Relaxed structures: Cmcm BaPdS2(110) on P-3m1 HfS2(0001)

2 cells of BaPdS2(110) on 6 of HfS2(0001), with [1-10] along [1-100]; the film is strained by −0.5% and −2.9% in the plane and +1.3% along its normal. The learned potential PET-MAD placed the film on the substrate, for up to three pairs of terminations. DFT then relaxed up to 6 Å on each side of the interface, with the rest of the substrate held and the rest of the film rigid, and the same atoms of each slab alone.

The interface (16 Ba, 24 Hf, 16 Pd and 80 S atoms), relaxed in r2SCAN+rVV10:
136
Lattice="0 6.287 0 -10.8895 0 0 0 0 60.48" pbc="T T F"
S -9.076 1.04 7.936
S -5.446 1.04 7.936
S -1.817 1.04 7.936
S -7.261 4.183 7.936
S -3.631 4.183 7.936
S -0.002 4.183 7.936
Hf -9.08 3.13 9.372
Hf -5.45 3.13 9.372
Hf -1.82 3.13 9.372
Hf -7.265 6.273 9.372
Hf -3.635 6.273 9.372
Hf -0.005 6.273 9.372
S -7.263 2.088 10.806
S -3.633 2.088 10.806
S -0.003 2.088 10.806
S -9.078 5.232 10.806
S -5.448 5.232 10.806
S -1.818 5.232 10.806
S -9.075 1.048 13.817
S -5.445 1.048 13.817
S -1.815 1.048 13.817
S -7.26 4.191 13.817
S -3.63 4.191 13.817
S 0 4.191 13.817
Hf -7.26 0 15.253
Hf -3.63 0 15.253
Hf 0 0 15.253
Hf -9.075 3.143 15.253
Hf -5.445 3.143 15.253
Hf -1.815 3.143 15.253
S -7.26 2.096 16.689
S -3.63 2.096 16.689
S 0 2.096 16.689
S -9.075 5.239 16.689
S -5.445 5.239 16.689
S -1.815 5.239 16.689
S -9.075 1.048 19.703
S -5.445 1.048 19.703
S -1.815 1.048 19.703
S -7.26 4.191 19.703
S -3.63 4.191 19.703
S 0 4.191 19.703
Hf -7.26 0 21.138
Hf -3.63 0 21.138
Hf 0 0 21.138
Hf -9.075 3.143 21.138
Hf -5.445 3.143 21.138
Hf -1.815 3.143 21.138
S -7.26 2.096 22.574
S -3.63 2.096 22.574
S 0 2.096 22.574
S -9.075 5.239 22.574
S -5.445 5.239 22.574
S -1.815 5.239 22.574
S -9.056 1.05 25.541
S -5.431 1.05 25.547
S -1.799 1.052 25.546
S -10.875 4.167 25.564
S -7.244 4.173 25.566
S -3.613 4.184 25.567
Hf -3.612 0.015 26.969
Hf -9.056 3.144 27.006
Hf -5.423 3.132 26.997
Hf -1.807 3.137 27.004
Hf -10.866 6.281 26.954
Hf -7.254 6.286 26.965
S -10.866 2.082 28.436
S -5.426 5.249 28.433
S -1.798 5.253 28.448
S -7.249 2.083 28.452
S -3.617 2.09 28.469
S -9.063 5.253 28.467
Ba -6.114 0.5 31.298
Ba -0.678 0.462 31.299
S -6.106 3.578 31.401
S -0.689 3.556 31.408
S -8.842 1.704 32.39
S -3.396 1.694 32.424
Pd -10.199 3.457 33.255
Pd -7.484 3.463 33.25
Pd -4.752 3.467 33.266
Pd -2.043 3.461 33.271
S -6.122 5.245 34.04
S -0.672 5.24 34.046
Ba -8.841 0.297 35.232
Ba -3.397 0.297 35.248
S -8.838 3.39 35.234
S -3.401 3.392 35.252
Ba -6.118 3.931 37.006
Ba -0.673 3.931 37.006
S -6.119 0.816 37.098
S -0.674 0.816 37.098
S -8.841 5.325 38.228
S -3.396 5.325 38.228
Pd -10.199 0.797 39.03
Pd -7.476 0.785 39.038
Pd -4.754 0.797 39.03
Pd -2.031 0.785 39.038
S -6.119 2.546 39.838
S -0.674 2.546 39.838
S -8.841 0.767 40.969
S -3.396 0.767 40.969
Ba -8.84 3.939 41.06
Ba -3.396 3.939 41.06
Ba -6.118 1.26 42.798
Ba -0.673 1.26 42.798
S -6.119 4.432 42.891
S -0.674 4.432 42.891
S -8.841 2.654 44.021
S -3.396 2.654 44.021
Pd -10.199 4.413 44.823
Pd -7.476 4.402 44.83
Pd -4.754 4.413 44.823
Pd -2.031 4.402 44.83
S -6.119 6.162 45.631
S -0.674 6.162 45.631
S -8.841 4.383 46.761
S -3.396 4.383 46.761
Ba -8.84 1.268 46.853
Ba -3.396 1.268 46.853
Ba -6.117 4.846 48.561
Ba -0.672 4.846 48.561
S -6.118 1.752 48.677
S -0.673 1.752 48.677
S -8.839 6.205 49.786
S -3.394 6.205 49.786
Pd -10.205 1.658 50.647
Pd -4.76 1.658 50.647
Pd -7.471 1.652 50.651
Pd -2.026 1.652 50.651
S -6.116 3.448 51.468
S -0.671 3.448 51.468
Ba -8.838 4.606 52.363
Ba -3.393 4.606 52.363
S -8.841 1.5 52.557
S -3.397 1.5 52.557

The strained slab of Cmcm BaPdS2(110) alone (16 Ba, 16 Pd and 32 S atoms), relaxed in r2SCAN+rVV10:
64
Lattice="0 6.287 0 -10.8895 0 0 0 0 34.56" pbc="T T F"
S -6.117 3.643 6.667
S -0.671 3.642 6.667
Ba -6.116 0.536 6.87
Ba -0.671 0.535 6.87
S -8.839 1.713 7.728
S -3.394 1.713 7.727
Pd -10.194 3.498 8.559
Pd -7.483 3.498 8.558
Pd -4.75 3.498 8.558
Pd -2.038 3.498 8.558
S -6.116 5.227 9.435
S -0.672 5.227 9.435
S -8.838 3.413 10.519
S -3.394 3.412 10.518
Ba -8.839 0.314 10.633
Ba -3.394 0.313 10.633
S -6.117 0.774 12.447
S -0.672 0.774 12.447
Ba -6.116 3.889 12.354
Ba -0.671 3.889 12.354
S -8.839 5.283 13.577
S -3.394 5.283 13.577
Pd -7.474 0.744 14.386
Pd -2.029 0.744 14.386
Pd -10.197 0.756 14.378
Pd -4.752 0.756 14.378
S -6.116 2.504 15.187
S -0.672 2.504 15.187
S -8.839 0.725 16.317
S -3.394 0.725 16.317
Ba -8.838 3.897 16.409
Ba -3.393 3.897 16.409
Ba -6.116 1.218 18.147
Ba -0.671 1.218 18.147
S -6.117 4.39 18.24
S -0.672 4.39 18.24
S -8.839 2.612 19.37
S -3.394 2.612 19.37
Pd -10.197 4.372 20.171
Pd -7.474 4.36 20.179
Pd -4.752 4.372 20.171
Pd -2.029 4.36 20.179
S -6.116 6.12 20.98
S -0.672 6.12 20.98
S -8.839 4.342 22.11
S -3.394 4.342 22.11
Ba -8.838 1.226 22.202
Ba -3.393 1.226 22.202
Ba -6.115 4.805 23.909
Ba -0.67 4.805 23.909
S -6.116 1.711 24.026
S -0.671 1.711 24.026
S -8.837 6.164 25.134
S -3.392 6.164 25.134
Pd -10.203 1.616 25.996
Pd -7.469 1.61 26
Pd -4.758 1.616 25.996
Pd -2.024 1.61 26
S -6.114 3.406 26.816
S -0.669 3.406 26.816
Ba -8.836 4.565 27.712
Ba -3.391 4.565 27.712
S -8.839 1.459 27.906
S -3.394 1.459 27.906
